Relaxed structures from a DFT study of an N vacancy near the interface of Si3N4 on the polar faces of Al0.25Ga0.75N

They can include metastable forms and reference structures, such as a clean host or a free molecule. Learned potentials proposed many of the starting structures, and made any amorphous part.

A periodic cell (Al20Ga55H21N145Si50, charge +1), relaxed in HSE06:
291
Lattice="11.4786 0 0 -0.4415 11.4701 0 -0.3003 -0.2072 23.7841" pbc="T T T"
H 7.308 10.294 0.029
N 10.199 1.207 0.476
N 0.039 6.637 0.534
N 9.174 4.414 0.682
N 6.993 1.983 0.811
N 3.832 2.72 0.832
N 0.752 3.532 0.831
N 6.091 5.031 0.772
N 2.125 8.903 0.849
N 10.563 9.683 0.833
N 4.303 11.082 0.772
N 8.307 7.374 0.93
N 5.248 8.045 0.924
N 1.637 0.419 0.96
N 3.102 5.812 0.975
N 7.474 10.419 1.016
Ga 8.746 2.502 1.242
Al 0.407 1.685 1.35
Ga 10.141 7.86 1.337
Al 9.254 10.972 1.323
Ga 6.54 0.272 1.419
Ga 3.364 0.898 1.432
Ga 5.687 3.195 1.397
Ga 10.952 4.878 1.394
Ga 7.835 5.575 1.45
Ga 1.786 7.055 1.373
Al 0.839 10.192 1.423
Ga 2.579 4.098 1.454
Al 4.767 6.272 1.461
Ga 3.903 9.332 1.495
Ga 6.99 8.63 1.556
N 9.23 10.933 3.245
N 0.36 1.757 3.269
N 8.795 2.516 3.256
N 10.964 4.847 3.313
N 10.101 7.839 3.303
N 0.861 10.074 3.334
N 6.531 0.198 3.372
N 3.496 0.953 3.381
N 5.663 3.322 3.361
N 2.576 4.052 3.403
N 7.829 5.547 3.377
N 4.831 6.328 3.386
N 1.73 7.112 3.375
N 3.901 9.318 3.425
N 6.953 8.608 3.466
Ga 1.689 0.446 3.906
Ga 10.102 1.24 3.933
Ga 7 2.008 3.914
Al 3.041 5.827 3.909
Ga 10.549 9.641 3.935
Ga 3.903 2.752 3.98
Ga 0.805 3.519 3.956
Ga 9.204 4.286 3.953
Al 6.093 5.053 3.98
Ga -0.033 6.608 3.995
Ga 8.334 7.338 3.988
Al 5.22 8.078 4.02
Al 2.141 8.851 3.994
Ga 7.455 10.43 3.973
Ga 4.346 11.141 4.029
N 2.998 5.836 5.843
N 1.697 0.453 5.886
N 10.103 1.218 5.888
N 6.99 1.946 5.891
N 3.894 2.743 5.925
N 0.779 3.537 5.915
N 9.251 4.296 5.915
N 6.116 5.037 5.874
N 8.338 7.352 5.936
N 5.202 8.125 5.908
N 2.169 8.845 5.898
N 10.539 9.634 5.896
N 7.425 10.44 5.935
N -0.033 6.558 5.955
N 4.37 11.123 5.983
Al 6.547 0.204 6.521
Ga 0.391 1.73 6.544
Ga 8.762 2.481 6.492
Ga 5.669 3.241 6.513
Ga 2.572 4.044 6.512
Al 10.992 4.793 6.511
Ga 7.877 5.555 6.512
Ga 4.768 6.312 6.501
Al 1.727 7.088 6.483
Ga 6.984 8.632 6.522
Al 3.896 9.361 6.516
Ga 0.839 10.14 6.537
Ga 9.217 10.909 6.531
Ga 3.455 0.956 6.553
Ga 10.11 7.864 6.553
N 6.538 0.204 8.43
N 8.759 2.474 8.436
N 11.008 4.777 8.408
N 1.732 7.087 8.379
N 3.924 9.321 8.41
N 3.429 0.987 8.52
N 0.425 1.688 8.52
N 5.63 3.26 8.472
N 2.617 3.998 8.48
N 7.833 5.55 8.483
N 4.819 6.304 8.462
N 10.094 7.893 8.53
N 6.96 8.603 8.5
N 0.855 10.179 8.515
N 9.219 10.902 8.486
Ga 9.226 4.269 8.979
Al 6.076 5.008 9.013
Ga -0.02 6.58 9.01
Al 5.207 8.073 9.011
Ga 10.1 1.22 9.091
Ga 6.981 1.987 9.076
Al 3.898 2.741 9.093
Ga 0.855 3.497 9.121
Ga 3.021 5.802 9.089
Ga 8.317 7.346 9.075
Ga 2.159 8.846 9.107
Ga 7.436 10.417 9.068
Ga 4.313 11.122 9.06
Al 1.727 0.443 9.157
Ga 10.574 9.702 9.175
N 9.235 4.245 10.898
N 6.069 4.956 10.899
N 0.008 6.612 10.94
N 5.182 8.064 10.899
N 10.086 1.262 11.034
N 3.894 2.744 10.997
N 2.967 5.828 11.044
N 7.441 10.425 11.034
N 4.274 11.029 11.006
N 1.699 0.441 11.081
N 7.041 1.973 11.055
N 0.824 3.48 11.124
N 8.341 7.353 11.148
N 2.176 8.79 11.083
N 10.586 9.769 11.201
Ga 7.825 5.419 11.426
Ga 10.981 4.84 11.521
Ga 6.886 8.669 11.508
Ga 6.464 0.171 11.595
Al 0.364 1.689 11.642
Al 8.807 2.526 11.555
Ga 5.649 3.191 11.631
Ga 4.777 6.253 11.569
Ga 10.235 7.933 11.554
Al 3.917 9.253 11.609
Ga 3.479 0.951 11.706
Al 1.683 7.054 11.695
Ga 2.604 4.04 11.784
Ga 9.146 11.016 11.765
Ga 0.978 10.127 11.876
H 0.25 1.48 13.219
Si 8.336 7.258 13.209
H 3.709 1.093 13.284
N 8.023 5.612 13.335
N 6.128 0.001 13.432
N 8.995 2.896 13.353
N 10.776 5.203 13.444
N 6.971 8.248 13.402
N 5.034 6.081 13.461
N 9.919 7.787 13.459
N 1.342 7.172 13.565
N 4.08 8.657 13.562
N 5.571 3.122 13.738
N 2.937 4.289 13.658
N 9.062 -0.019 13.796
N 1.604 9.831 13.817
H 6.538 3.393 13.944
H -0.035 4.547 13.883
Si 9.155 4.515 13.886
H 4.273 9.592 13.954
Si -0.275 6.848 14.127
Si 5.519 7.58 14.069
Si 4.537 4.639 14.223
H 0.449 2.647 14.308
Si 2.395 8.333 14.323
H 9.356 10.959 14.355
Si 5.647 1.338 14.466
Si 7 11.185 14.487
Si 8.883 1.703 14.558
N 0.54 3.401 14.997
N 7.303 1.38 15.138
Si 2.156 3.925 15.13
Si 0.93 10.599 15.12
N 1.551 0.8 15.388
N 10.706 10.639 15.546
N 9.175 4.302 15.554
N 3.361 2.763 15.708
N 4.699 0.48 15.772
N 10.121 1.829 15.769
N 5.829 7.643 15.77
N 6.69 10.164 15.792
N 4.664 4.866 15.946
N 10.964 6.854 15.859
Si 10.601 3.463 16.015
N 2.887 8.034 15.992
Si -0.072 0.803 16.148
Si 3.048 1.194 16.148
H 9.017 5.097 16.158
N 1.889 5.293 16.244
Si 7.216 8.583 16.321
Si 4.468 7.929 16.747
N 1.324 9.994 16.745
Si 9.65 7.7 16.753
Si 5.326 10.861 16.776
H 6.404 2.1 16.931
Si 4.51 3.379 16.852
Si 0.419 5.804 16.99
Si 3.392 5.435 17.051
Si -0.321 10.2 17.173
N 11.014 4.261 17.443
Si 2.563 9.143 17.444
N 4.298 9.572 17.364
N 5.671 2.391 17.581
H 6.754 6.07 17.734
N 2.611 1.375 17.789
N 10.296 8.951 17.813
N -0.115 0.322 17.869
N 9.325 6.484 17.921
N 4.064 6.721 17.948
N 6.855 0.143 18.032
N 7.092 8.789 18.037
N 3.457 4.04 18.053
H 2.087 0.624 18.212
N 0.566 6.788 18.42
H 8.74 2.15 18.534
Si 7.888 6.009 18.673
Si 2.659 2.754 18.797
Si 7.373 10.387 18.753
Si 10.041 3.915 18.898
Si 5.896 1.3 19.005
N 9.659 2.229 18.958
N 8.337 4.446 19.197
Si 10.527 6.555 19.2
N 2.121 8.857 19.178
Si 10.376 0.709 19.277
N 8.975 10.709 19.369
Si 10.097 9.331 19.509
Si 6.498 8.146 19.595
Si 4.263 6.3 19.672
N 4.973 -0.042 19.802
N 1.276 3.05 19.813
Si 1.579 7.285 19.776
N 10.909 5.017 19.908
N 3.794 2.324 19.987
N 5.41 4.924 20.03
N 2.54 5.882 20.099
N 7.478 6.871 20.131
N 4.886 7.948 20.123
N 6.383 2.5 20.224
N 9.87 7.801 20.169
N 6.633 9.78 20.183
Si 7.094 4.066 20.302
N 2.136 0.337 20.352
N -0.023 9.906 20.445
Si 1.722 10.079 20.418
Si 1.102 4.682 20.451
Si 4.882 3.388 20.618
Si 3.767 0.755 20.652
Si 4.777 9.762 20.657
Si 1.126 1.618 20.903
N 10.989 0.953 20.999
H -0.371 10.724 20.96
Si 8.681 7.391 21.334
N 0.681 7.379 21.392
H 0.141 8.243 21.351
N 3.137 9.908 21.516
Si 7.255 10.114 21.781
N 8.368 0.295 22.027
N 7.342 4.33 22.038
N 0.758 4.842 22.166
N 9.536 6.044 22.217
N 8.193 8.763 22.187
H 7.566 0.846 22.347
N 4.063 0.955 22.33
N 4.504 3.658 22.275
N 5.524 10.167 22.259
Si 9.809 1.266 22.379
N 1.666 2.315 22.39
N 10.103 3.046 22.383
H 5.465 6.151 22.404
Si -0.177 6.253 22.488
Si 8.953 4.415 22.691
Si 5.761 4.76 22.8
Si 4.045 10.843 22.806
Si 3.418 2.425 22.895
Si 0.364 3.363 22.89
H 1.893 8.686 23.613
H 10.213 9.458 23.595
H 7.95 7.327 23.705
H 4.982 7.886 23.689

A periodic cell (Al20Ga55H21N145Si50, charge +1), relaxed in HSE06:
291
Lattice="11.4786 0 0 -0.4415 11.4701 0 -0.3003 -0.2072 23.7841" pbc="T T T"
H 7.302 10.303 0.024
N 10.199 1.206 0.472
N 0.039 6.636 0.53
N 9.174 4.413 0.678
N 6.992 1.982 0.803
N 3.831 2.718 0.83
N 0.752 3.529 0.83
N 6.09 5.029 0.768
N 2.124 8.903 0.845
N 10.564 9.684 0.829
N 4.303 11.081 0.77
N 8.306 7.374 0.925
N 5.246 8.044 0.919
N 1.637 0.419 0.955
N 3.101 5.81 0.966
N 7.472 10.42 1.01
Ga 8.744 2.501 1.241
Ga 10.141 7.86 1.334
Al 9.253 10.972 1.319
Ga 6.539 0.274 1.419
Ga 3.363 0.897 1.433
Al 0.407 1.683 1.351
Ga 5.687 3.193 1.396
Ga 10.952 4.876 1.392
Ga 7.834 5.575 1.446
Ga 1.788 7.054 1.371
Al 0.84 10.192 1.422
Ga 2.579 4.098 1.454
Al 4.764 6.271 1.457
Ga 3.901 9.332 1.494
Ga 6.989 8.631 1.55
N 9.229 10.935 3.239
N 0.36 1.757 3.269
N 8.794 2.515 3.253
N 10.965 4.847 3.308
N 10.102 7.84 3.297
N 0.862 10.075 3.331
N 6.529 0.201 3.37
N 3.495 0.954 3.381
N 5.662 3.321 3.357
N 2.576 4.053 3.402
N 7.827 5.546 3.371
N 4.828 6.328 3.379
N 1.732 7.112 3.371
N 3.899 9.32 3.421
N 6.951 8.61 3.459
Ga 1.688 0.446 3.908
Ga 10.101 1.241 3.934
Ga 6.999 2.01 3.917
Ga 9.204 4.285 3.948
Al 3.041 5.828 3.913
Ga 10.549 9.645 3.929
Ga 3.903 2.753 3.982
Ga 0.805 3.52 3.958
Al 6.09 5.053 3.974
Ga -0.032 6.607 3.99
Ga 8.333 7.339 3.98
Al 5.217 8.078 4.015
Al 2.14 8.852 3.994
Ga 7.455 10.432 3.968
Ga 4.346 11.142 4.03
N 2.998 5.838 5.845
N 1.697 0.455 5.888
N 10.102 1.221 5.89
N 6.99 1.95 5.894
N 3.894 2.745 5.926
N 0.778 3.539 5.917
N 9.253 4.295 5.906
N 6.11 5.037 5.865
N -0.031 6.556 5.947
N 8.338 7.354 5.923
N 5.196 8.125 5.899
N 2.167 8.847 5.899
N 10.539 9.642 5.886
N 7.425 10.447 5.926
N 4.37 11.124 5.984
Al 6.548 0.207 6.522
Ga 0.39 1.732 6.545
Ga 8.763 2.487 6.497
Ga 5.669 3.246 6.518
Ga 2.572 4.046 6.514
Al 10.989 4.796 6.514
Ga 7.875 5.552 6.497
Ga 4.771 6.314 6.503
Al 1.725 7.089 6.485
Ga 10.115 7.867 6.534
Ga 6.979 8.638 6.504
Al 3.896 9.361 6.518
Ga 0.837 10.142 6.539
Ga 9.215 10.911 6.531
Ga 3.455 0.958 6.555
N 6.539 0.207 8.432
N 8.76 2.483 8.444
N 11.001 4.782 8.415
N 7.829 5.544 8.45
N 1.729 7.088 8.382
N 3.924 9.321 8.413
N 3.428 0.99 8.523
N 0.424 1.691 8.522
N 5.631 3.267 8.479
N 2.616 4 8.481
N 4.822 6.307 8.468
N 10.105 7.9 8.493
N 6.951 8.614 8.466
N 0.853 10.182 8.519
N 9.218 10.904 8.488
Ga 9.214 4.284 8.993
Al 6.089 5.015 9.021
Ga -0.03 6.591 9.014
Ga 8.317 7.35 9.019
Al 5.217 8.077 9.014
Ga 10.098 1.223 9.092
Ga 6.981 1.989 9.079
Al 3.898 2.746 9.094
Ga 0.851 3.502 9.12
Ga 3.021 5.806 9.088
Ga 2.158 8.848 9.106
Ga 7.433 10.41 9.067
Ga 4.314 11.125 9.058
Al 1.724 0.445 9.159
Ga 10.569 9.693 9.175
N 9.216 4.275 10.922
N 6.096 4.973 10.916
N 5.205 8.068 10.911
N 10.082 1.273 11.036
N 3.899 2.751 11
N 2.962 5.835 11.043
N -0.015 6.63 10.952
N 8.341 7.358 10.98
N 7.441 10.409 11.04
N 4.274 11.033 11.005
N 1.696 0.441 11.087
N 7.041 1.969 11.057
N 0.822 3.486 11.124
N 2.182 8.793 11.083
N 10.572 9.75 11.212
Ga 10.977 4.848 11.513
Ga 7.844 5.521 11.454
Ga 6.952 8.617 11.503
Ga 6.468 0.161 11.591
Al 0.361 1.695 11.642
Al 8.799 2.542 11.555
Ga 5.661 3.203 11.625
Ga 4.778 6.257 11.56
Ga 10.141 7.911 11.556
Al 3.928 9.256 11.601
Ga 3.481 0.954 11.703
Al 1.671 7.063 11.687
Ga 2.604 4.045 11.78
Ga 9.144 11.019 11.752
Ga 0.965 10.118 11.868
H 0.245 1.49 13.221
H 3.729 1.103 13.285
N 6.122 -0.003 13.43
N 8.988 2.903 13.358
N 10.781 5.207 13.446
N 8.035 5.646 13.401
N 6.979 8.251 13.434
N 5.029 6.084 13.46
N 9.924 7.806 13.506
N 1.351 7.17 13.564
Si 8.341 7.276 13.56
N 4.079 8.664 13.563
N 5.571 3.125 13.736
N 2.937 4.288 13.657
N 9.055 -0.014 13.798
N 1.6 9.829 13.816
H 6.538 3.389 13.948
H -0.026 4.548 13.878
Si 9.169 4.511 13.898
H 4.275 9.601 13.95
Si -0.251 6.842 14.133
Si 5.495 7.584 14.069
Si 4.537 4.637 14.219
H 0.448 2.646 14.304
Si 2.395 8.338 14.322
H 9.35 10.965 14.352
Si 5.634 1.336 14.456
Si 6.993 11.19 14.485
Si 8.876 1.704 14.559
N 0.542 3.397 14.997
N 7.293 1.382 15.136
Si 2.159 3.919 15.127
Si 0.926 10.597 15.118
N 1.546 0.798 15.386
N 10.702 10.636 15.544
N 9.183 4.297 15.565
N 3.362 2.757 15.706
N 4.692 0.475 15.77
N 10.118 1.826 15.769
N 5.812 7.641 15.769
N 6.68 10.164 15.79
N 4.668 4.86 15.944
N 10.979 6.842 15.863
Si 10.608 3.455 16.02
N 2.88 8.034 15.993
Si -0.076 0.799 16.145
Si 3.044 1.189 16.146
H 9.025 5.088 16.174
N 1.895 5.286 16.244
Si 7.187 8.586 16.317
N 1.319 9.995 16.745
Si 4.513 3.372 16.848
Si 9.675 7.682 16.758
Si 4.455 7.926 16.751
Si 5.317 10.862 16.776
H 6.404 2.09 16.925
Si 0.43 5.79 16.997
Si 3.398 5.427 17.05
Si -0.325 10.199 17.17
N 11.023 4.251 17.448
Si 2.557 9.144 17.446
N 4.293 9.569 17.366
N 5.673 2.383 17.577
H 6.76 6.063 17.727
N 2.606 1.37 17.787
N 10.293 8.945 17.807
N -0.119 0.318 17.867
N 9.33 6.474 17.92
N 4.062 6.715 17.948
N 6.853 0.138 18.029
N 7.098 8.782 18.031
N 3.461 4.033 18.051
H 2.079 0.621 18.209
N 0.568 6.782 18.422
H 8.739 2.146 18.533
Si 7.889 6.001 18.671
Si 7.373 10.384 18.749
Si 2.66 2.749 18.795
Si 10.044 3.908 18.901
Si 5.895 1.296 19.004
N 9.657 2.223 18.959
N 8.339 4.44 19.196
Si 10.531 6.546 19.204
N 2.119 8.853 19.177
Si 10.375 0.703 19.277
N 8.975 10.702 19.365
Si 10.096 9.325 19.508
Si 6.498 8.14 19.593
Si 4.265 6.293 19.672
N 4.973 -0.048 19.799
N 1.279 3.045 19.813
Si 1.581 7.281 19.778
N 10.911 5.009 19.91
N 3.8 2.316 19.98
N 5.412 4.918 20.026
N 2.542 5.877 20.1
N 7.48 6.866 20.125
N 4.887 7.942 20.12
N 6.386 2.494 20.221
N 9.871 7.795 20.164
N 6.633 9.773 20.177
Si 7.096 4.06 20.302
N 2.136 0.333 20.35
N -0.024 9.902 20.441
Si 1.722 10.075 20.418
Si 1.106 4.676 20.453
Si 3.767 0.749 20.65
Si 4.884 3.382 20.615
Si 4.777 9.759 20.654
Si 1.126 1.614 20.903
N 10.989 0.947 20.997
H -0.373 10.72 20.956
Si 8.682 7.385 21.331
H 0.142 8.238 21.349
N 0.682 7.375 21.39
N 3.137 9.904 21.514
Si 7.255 10.109 21.777
N 8.369 0.291 22.023
N 7.343 4.327 22.035
N 0.759 4.838 22.166
N 9.537 6.04 22.213
N 8.193 8.758 22.179
H 7.566 0.841 22.345
N 4.064 0.952 22.327
N 4.504 3.654 22.27
N 5.524 10.164 22.254
Si 9.809 1.263 22.379
N 1.667 2.311 22.388
N 10.104 3.042 22.379
H 5.463 6.146 22.398
Si -0.176 6.249 22.489
Si 8.953 4.411 22.69
Si 5.76 4.756 22.798
Si 4.046 10.841 22.805
Si 3.418 2.422 22.894
Si 0.365 3.36 22.89
H 1.893 8.685 23.61
H 10.216 9.46 23.591
H 7.949 7.326 23.7
H 4.977 7.886 23.684

A periodic cell (Al20Ga55H21N145Si50, net moment 1 μB), relaxed in HSE06:
291
Lattice="11.4786 0 0 -0.4415 11.4701 0 -0.3003 -0.2072 23.7841" pbc="T T T"
H 7.258 10.329 0.03
N 10.212 1.215 0.497
N 0.034 6.621 0.52
N 9.171 4.422 0.688
N 7.006 1.982 0.811
N 3.848 2.717 0.844
N 6.085 5.028 0.757
N 2.129 8.899 0.843
N 10.569 9.683 0.825
N 4.319 11.084 0.791
N 0.759 3.52 0.861
N 8.305 7.377 0.91
N 5.248 8.045 0.918
N 1.645 0.415 0.975
N 3.106 5.807 0.992
N 7.475 10.424 1.011
Ga 8.759 2.509 1.246
Ga 10.15 7.85 1.31
Al 9.259 10.972 1.309
Ga 6.549 0.279 1.437
Ga 3.372 0.895 1.442
Al 0.416 1.682 1.366
Ga 5.699 3.195 1.396
Ga 10.958 4.882 1.388
Ga 7.83 5.579 1.436
Ga 1.776 7.046 1.351
Al 0.843 10.185 1.42
Ga 2.581 4.093 1.46
Al 4.77 6.271 1.455
Ga 6.994 8.634 1.54
Ga 3.902 9.329 1.494
N 9.232 10.932 3.233
N 0.364 1.75 3.283
N 8.798 2.513 3.259
N 10.968 4.843 3.31
N 10.104 7.836 3.285
N 0.865 10.069 3.331
N 6.533 0.201 3.382
N 3.501 0.949 3.389
N 5.669 3.319 3.359
N 2.581 4.048 3.41
N 7.827 5.545 3.365
N 4.836 6.328 3.377
N 1.733 7.111 3.365
N 3.901 9.317 3.422
N 6.954 8.611 3.45
Ga 1.692 0.438 3.908
Ga 10.103 1.234 3.935
Ga 7.005 2.01 3.922
Ga 9.208 4.285 3.941
Al 3.044 5.828 3.898
Ga 10.55 9.639 3.919
Ga 3.909 2.75 3.982
Ga 0.806 3.517 3.957
Al 6.093 5.053 3.971
Ga -0.03 6.605 3.98
Ga 8.336 7.338 3.967
Al 5.221 8.076 4.008
Al 2.142 8.846 3.991
Ga 7.462 10.429 3.964
Ga 4.35 11.136 4.034
N 3.002 5.836 5.837
N 1.7 0.447 5.888
N 10.102 1.211 5.891
N 6.991 1.945 5.898
N 3.898 2.737 5.925
N 0.779 3.532 5.916
N 9.255 4.289 5.899
N 6.109 5.033 5.859
N -0.027 6.55 5.937
N 8.338 7.351 5.909
N 5.197 8.123 5.889
N 2.17 8.844 5.897
N 10.54 9.64 5.877
N 7.428 10.444 5.92
N 4.373 11.118 5.989
Al 6.553 0.199 6.525
Ga 0.391 1.723 6.54
Ga 8.766 2.481 6.493
Ga 5.671 3.244 6.516
Ga 2.576 4.044 6.501
Al 10.99 4.792 6.506
Ga 7.876 5.548 6.482
Ga 4.773 6.315 6.499
Al 1.727 7.085 6.478
Ga 10.118 7.863 6.518
Ga 6.978 8.635 6.494
Al 3.899 9.354 6.52
Ga 0.835 10.134 6.538
Ga 9.215 10.901 6.537
Ga 3.456 0.952 6.554
N 6.542 0.194 8.436
N 8.761 2.471 8.437
N 11.001 4.776 8.406
N 7.828 5.535 8.425
N 1.733 7.085 8.374
N 6.946 8.612 8.443
N 3.928 9.313 8.416
N 3.424 0.983 8.522
N 0.421 1.678 8.516
N 5.631 3.262 8.475
N 2.621 3.996 8.465
N 4.826 6.31 8.462
N 10.109 7.896 8.464
N 0.848 10.173 8.518
N 9.212 10.89 8.496
Ga 9.205 4.279 8.979
Al 6.093 5.015 9.013
Ga -0.032 6.594 9.001
Ga 8.315 7.35 8.99
Al 5.23 8.077 9.031
Ga 10.094 1.21 9.09
Ga 6.981 1.98 9.069
Al 3.897 2.741 9.085
Ga 0.858 3.492 9.095
Ga 3.027 5.801 9.074
Ga 2.16 8.846 9.105
Ga 7.428 10.385 9.088
Ga 4.312 11.118 9.057
Al 1.72 0.433 9.161
Ga 10.565 9.672 9.182
N 9.205 4.26 10.905
N 6.098 4.977 10.901
N -0.012 6.628 10.933
N 8.342 7.356 10.901
N 5.228 8.074 10.931
N 10.074 1.259 11.041
N 7.035 1.962 11.045
N 3.895 2.746 10.989
N 2.97 5.829 11.024
N 4.266 11.033 11
N 1.685 0.428 11.09
N 0.834 3.469 11.09
N 2.185 8.8 11.08
N 7.431 10.379 11.067
N 10.559 9.724 11.214
Ga 10.985 4.831 11.43
Ga 7.849 5.568 11.45
Al 8.785 2.533 11.535
Ga 6.464 0.152 11.582
Al 0.359 1.692 11.631
Ga 5.659 3.212 11.601
Ga 4.786 6.261 11.553
Ga 10.088 7.872 11.591
Ga 7.002 8.558 11.599
Al 3.935 9.254 11.607
Ga 3.474 0.95 11.694
Al 1.682 7.063 11.654
Ga 9.139 10.993 11.739
Ga 2.605 4.045 11.766
Ga 0.941 10.099 11.882
H 0.233 1.54 13.215
H 3.711 1.119 13.281
N 8.041 5.616 13.336
N 6.082 0.036 13.413
N 8.97 2.875 13.362
N 10.814 5.127 13.36
N 5.008 6.101 13.453
N 1.407 7.151 13.524
N 9.962 7.724 13.49
N 7.022 8.184 13.511
N 2.928 4.29 13.649
N 4.057 8.693 13.569
N 5.547 3.14 13.705
N 9.012 -0.031 13.84
H -0.001 4.468 13.793
Si 9.189 4.497 13.756
N 1.512 9.824 13.85
H 6.519 3.393 13.903
Si -0.183 6.771 14.038
Si 8.386 7.194 13.991
H 4.265 9.622 13.967
Si 5.482 7.598 14.076
Si 4.532 4.653 14.201
H 0.448 2.652 14.341
Si 2.368 8.357 14.333
Si 5.575 1.362 14.438
H 9.287 10.929 14.406
Si 8.855 1.669 14.547
Si 6.92 11.219 14.494
N 0.544 3.42 15.017
N 7.257 1.428 15.116
Si 2.176 3.932 15.134
Si 0.843 10.606 15.157
N 1.473 0.821 15.386
N 9.22 4.53 15.546
N 10.624 10.668 15.643
N 3.353 2.752 15.691
N -0.419 6.522 15.736
N 4.634 0.495 15.758
N 10.059 1.907 15.787
N 5.694 7.676 15.783
N 6.502 10.238 15.783
H 8.36 4.115 15.909
N 4.709 4.842 15.926
Si 10.643 3.5 16.049
Si 9.362 6.374 16.004
N 2.788 8.066 16.016
Si 2.995 1.19 16.125
Si -0.136 0.844 16.192
N 1.971 5.254 16.282
Si 7.028 8.685 16.288
Si 4.546 3.347 16.81
Si 4.355 7.964 16.765
N 1.28 10.058 16.778
Si 5.222 10.907 16.817
H 6.442 2.052 16.926
Si 0.499 5.722 17.021
Si 3.467 5.401 17.076
Si -0.344 10.27 17.271
N 4.201 9.598 17.405
N 11.031 4.272 17.472
Si 2.468 9.169 17.509
N 5.716 2.398 17.55
N 9.206 6.626 17.672
N 2.615 1.349 17.776
H 6.735 6.038 17.757
N -0.145 0.419 17.91
N 4.062 6.726 17.953
N 7.068 8.857 18.007
N 6.791 0.169 18.053
N 3.544 4.001 18.053
H 2.076 0.617 18.21
N 10.492 9.111 18.185
N 0.535 6.832 18.33
Si 10.426 7.457 18.547
Si 7.917 6.059 18.647
H 8.703 2.289 18.669
Si 2.77 2.704 18.795
Si 7.357 10.449 18.771
Si 5.82 1.354 19.045
N 9.656 2.339 19.002
Si 10.127 4.03 19.015
N 8.39 4.533 19.201
Si 10.349 0.83 19.316
N 2.006 8.865 19.25
N 8.938 10.849 19.461
Si 6.51 8.177 19.564
Si 4.241 6.327 19.685
N 4.042 2.193 19.84
Si 1.464 7.242 19.796
Si 10.107 9.546 19.812
N 5.003 -0.118 19.851
N 1.502 3.004 19.894
N -0.412 4.933 20.005
N 5.413 4.947 20.046
N 2.527 5.894 20.07
N 7.509 6.913 20.084
N 9.859 7.891 20.103
N 4.902 7.964 20.121
N 6.473 2.546 20.22
N 6.669 9.78 20.199
Si 7.136 4.128 20.294
N 2.164 0.317 20.369
Si 1.148 4.635 20.484
Si 1.714 10.057 20.548
Si 4.948 3.38 20.607
Si 3.803 0.693 20.668
Si 4.805 9.741 20.692
Si 1.173 1.612 20.928
N -0.027 9.949 20.856
N 11.009 1.025 21.014
Si 8.741 7.381 21.282
H -0.271 10.806 21.346
N 0.685 7.378 21.431
H 0.18 8.263 21.464
N 3.162 9.885 21.588
Si 7.303 10.109 21.79
N 7.345 4.375 22.041
N 8.395 0.296 22.078
N 4.494 3.639 22.247
N 0.861 4.829 22.239
N 9.547 6.037 22.199
N 8.273 8.767 22.158
N 4.088 0.95 22.339
N 5.565 10.147 22.293
Si 9.825 1.298 22.401
N 1.678 2.274 22.443
N 10.112 3.063 22.431
Si -0.162 6.206 22.43
H 5.416 6.154 22.406
H 7.6 0.819 22.458
Si 8.961 4.431 22.694
Si 5.748 4.766 22.782
Si 4.081 10.835 22.83
Si 3.425 2.411 22.912
Si 0.39 3.363 22.917
H 1.896 8.683 23.606
H 10.228 9.456 23.586
H 7.959 7.322 23.683
H 4.975 7.889 23.683
